Relaxed surfaces of YVO4 (I41/amd)

Miller indices refer to the conventional cell with roughly a = 7.1 Å, c = 6.3 Å. A slab's termination, or an adsorbate's site, needn't be the most stable one. Unless it was free, the lattice is the bulk crystal's, which may come from another functional.

A (110) slab (16 O, 4 V and 4 Y atoms), relaxed in RPBE:
24
Lattice="6.044 0 0 -2.6992 5.4078 0 0 0 24.892" pbc="T T F"
O 4.075 0.655 7.607
O 0.619 2.049 7.607
V -0.675 1.352 8.488
Y 0.998 4.056 8.739
O -1.004 2.802 9.463
O 3 5.309 9.463
O 2.11 2.797 10.247
O -0.115 5.314 10.247
Y -2.024 4.056 11.103
V 2.347 1.352 11.183
O 0.981 0.913 12.122
O 3.714 1.791 12.122
O -0.369 3.617 12.77
O 2.364 4.495 12.77
V 0.998 4.056 13.709
Y -0.675 1.352 13.789
O 3.459 0.094 14.645
O 1.235 2.61 14.645
O 0.345 0.098 15.429
O 4.349 2.606 15.429
Y 2.347 1.352 16.153
V -2.024 4.056 16.404
O 2.726 3.358 17.285
O -0.731 4.753 17.285

A (110) slab with OH added as an adsorbate (1 H, 17 O, 4 V and 4 Y atoms, net moment 1 μB), relaxed in RPBE with the first 16 atoms held:
26
Lattice="6.044 0 0 -2.6992 5.4078 0 0 0 24.892" pbc="T T F"
O 4.075 0.655 6.357
O 0.619 2.049 6.357
V -0.675 1.352 7.238
Y 0.998 4.056 7.489
O -1.004 2.802 8.213
O 3 5.309 8.213
O 2.11 2.797 8.997
O -0.115 5.314 8.997
V 2.347 1.352 9.933
Y -2.024 4.056 9.853
O 0.981 0.913 10.872
O 3.714 1.791 10.872
O -0.369 3.617 11.52
O 2.364 4.495 11.52
Y -0.675 1.352 12.539
V 0.998 4.056 12.459
O 3.481 0.092 13.41
O 1.226 2.621 13.402
O 4.289 2.637 14.134
O 0.368 0.115 14.196
Y 2.374 1.309 14.955
V 3.989 4.058 15.122
O 2.574 3.471 16.005
O -0.748 4.606 16.024
O 3.562 1.659 16.887
H 3.147 1.906 17.733

A (110) slab with OH added as an adsorbate (1 H, 17 O, 4 V and 4 Y atoms, net moment 1 μB), relaxed in RPBE with the first 16 atoms held:
26
Lattice="6.044 0 0 -2.6992 5.4078 0 0 0 24.892" pbc="T T F"
O 4.075 0.655 6.357
O 0.619 2.049 6.357
V -0.675 1.352 7.238
Y 0.998 4.056 7.489
O -1.004 2.802 8.213
O 3 5.309 8.213
O 2.11 2.797 8.997
O -0.115 5.314 8.997
V 2.347 1.352 9.933
Y -2.024 4.056 9.853
O 0.981 0.913 10.872
O 3.714 1.791 10.872
O -0.369 3.617 11.52
O 2.364 4.495 11.52
Y -0.675 1.352 12.539
V 0.998 4.056 12.459
O 3.465 0.086 13.392
O 1.225 2.61 13.406
O 0.366 0.097 14.211
O 4.285 2.605 14.158
Y 2.314 1.382 14.963
V -1.979 4.053 15.141
O -0.586 4.626 15.954
O 2.841 3.434 16.165
H 0.483 3.146 16.509
O 0.97 2.29 16.643
